Relaxed point defects in Sr3Ni6Sb4P2 (Immm)

Each is one defect in a periodic cell, named by the atoms that it adds and removes. Nearby atoms may have rearranged, and its site needn't be the most stable one. Unless it was free, the lattice is the bulk crystal's, which may come from another functional.

One Ni vacancy (Ni29P10Sb20Sr15), relaxed in r2SCAN:
74
Lattice="0 -10.7077 0 -10.4814 5.3538 -6.4416 -20.9628 0 -25.7664" pbc="T T T"
Sr -29.382 -0.046 -30.068
Sb -29.465 -3.699 -30.037
Sb -29.344 3.721 -29.99
Sb -27.247 -1.658 -27.991
Sb -27.269 1.634 -27.991
Sr -27.26 -5.345 -27.921
Ni -25.176 -7.813 -27.516
Ni -25.147 -2.902 -27.479
Ni -23.084 -7.65 -25.781
P -25.15 -4.186 -25.763
Ni -23.049 -3.098 -25.764
Sr -25.148 0.012 -25.762
P -25.163 4.129 -25.762
P -20.963 -6.574 -25.683
Ni -20.963 -2.894 -24.055
Sr -23.025 -5.4 -23.627
Sb -22.942 1.655 -23.595
Sb -23.062 -1.633 -23.549
Sb -20.963 -6.913 -21.467
Sb -20.963 -3.71 -21.535
Sr -20.963 0 -21.455
Ni -18.896 -8.253 -21.123
Ni -18.874 -2.449 -21.051
P -18.863 1.224 -19.352
Ni -16.769 -8.428 -19.332
Sr -18.857 -5.341 -19.301
Ni -16.769 -2.281 -19.322
P -18.861 -1.176 -19.328
Ni -14.66 -8.273 -17.598
Ni -14.614 -2.5 -17.583
Ni -18.864 -2.439 -17.595
Ni -18.859 2.463 -17.601
Sr -16.763 -0.002 -17.19
Sb -16.756 -6.997 -17.113
Sb -16.76 -3.69 -17.093
Sb -14.678 -1.658 -15.107
Sb -14.656 1.634 -15.108
Sr -14.665 -5.345 -15.038
Ni -12.548 -2.899 -14.682
Ni -12.57 -7.803 -14.609
Ni -16.778 -2.902 -14.595
Ni -16.749 2.894 -14.633
Ni -10.481 -7.612 -12.873
P -12.583 -6.53 -12.887
P -12.581 -4.13 -12.911
Ni -14.675 -3.074 -12.891
Ni -10.481 -3.03 -12.88
Sr -12.587 0.013 -12.859
Ni -14.675 3.073 -12.88
Ni -12.585 -2.891 -11.159
Ni -12.58 2.915 -11.153
Sr -10.481 -5.337 -10.752
Sb -10.481 1.656 -10.652
Sb -10.481 -1.656 -10.636
Sb -8.387 -6.995 -8.657
Sb -8.385 -3.692 -8.672
Sr -8.394 -0.014 -8.567
Ni -10.481 2.47 -8.156
Ni -10.481 -2.468 -8.113
Ni -8.361 -2.296 -6.456
P -10.481 1.156 -6.451
P -6.294 -9.54 -6.438
Sr -10.481 -5.345 -6.445
Sr -6.296 -5.342 -6.437
P -6.281 -1.225 -6.437
Ni -8.395 2.256 -6.439
Ni -6.349 -2.5 -4.7
Ni -6.303 2.434 -4.714
Sr -4.199 -0.002 -4.307
Sb -4.207 -6.997 -4.23
Sb -4.203 -3.69 -4.21
Sb -2.096 -9.046 -2.231
Sb -2.094 -1.641 -2.215
Sr -2.088 -5.368 -2.125
